Relaxed crystal structures

K2YInO4 (P2/m), relaxed in r2SCAN:
{"group": "P2/m", "cell": {"a": 5.83, "b": 3.391, "c": 6.485, "beta": 107.8}, "sites": [["In", "1a", 0, 0, 0], ["Y", "1e", 0.5, 0.5, 0], ["K", "1f", 0, 0.5, 0.5], ["K", "1g", 0.5, 0, 0.5], ["O", "2m", 0.733, 0, 0.1886], ["O", "2n", 0.2221, 0.5, 0.1873]]}

K3La2InO6 (C2/m), relaxed in r2SCAN:
{"group": "C2/m", "cell": {"a": 6.187, "b": 10.723, "c": 6.549, "beta": 108.2}, "sites": [["In", "2a", 0, 0, 0], ["La", "4g", 0, 0.3329, 0], ["K", "2d", 0, 0.5, 0.5], ["K", "4h", 0, 0.1599, 0.5], ["O", "4i", 0.7506, 0, 0.191], ["O", "8j", 0.2202, 0.1563, 0.1931]]}

K2HfTeO6 (Fm-3m), relaxed in r2SCAN:
{"group": "Fm-3m", "cell": {"a": 7.997}, "sites": [["Te", "4a", 0, 0, 0], ["Hf", "4b", 0.5, 0.5, 0.5], ["K", "8c", 0.25, 0.25, 0.25], ["O", "24e", 0.2403, 0, 0]]}

K2ZrTeO6 (Fm-3m), relaxed in r2SCAN:
{"group": "Fm-3m", "cell": {"a": 8.032}, "sites": [["Te", "4a", 0, 0, 0], ["Zr", "4b", 0.5, 0.5, 0.5], ["K", "8c", 0.25, 0.25, 0.25], ["O", "24e", 0.2394, 0, 0]]}

K2ZrTeO6 (R3), relaxed in r2SCAN:
{"group": "R3", "cell": {"a": 5.515, "c": 17.924}, "sites": [["K", "3a", 0, 0, 0.358], ["K", "3a", 0, 0, 0.6381], ["Te", "3a", 0, 0, 0.1582], ["Zr", "3a", 0, 0, 0.8361], ["O", "9b", 0.3017, 0.0424, 0.2238], ["O", "9b", 0.6521, 0.9178, 0.7655]]}

K2SnWO6 (Fm-3m), relaxed in r2SCAN:
{"group": "Fm-3m", "cell": {"a": 7.965}, "sites": [["Sn", "4a", 0, 0, 0], ["W", "4b", 0.5, 0.5, 0.5], ["K", "8c", 0.25, 0.25, 0.25], ["O", "24e", 0.2591, 0, 0]]}

K2GeWO6 (Fm-3m), relaxed in r2SCAN:
{"group": "Fm-3m", "cell": {"a": 7.687}, "sites": [["Ge", "4a", 0, 0, 0], ["W", "4b", 0.5, 0.5, 0.5], ["K", "8c", 0.25, 0.25, 0.25], ["O", "24e", 0.2496, 0, 0]]}
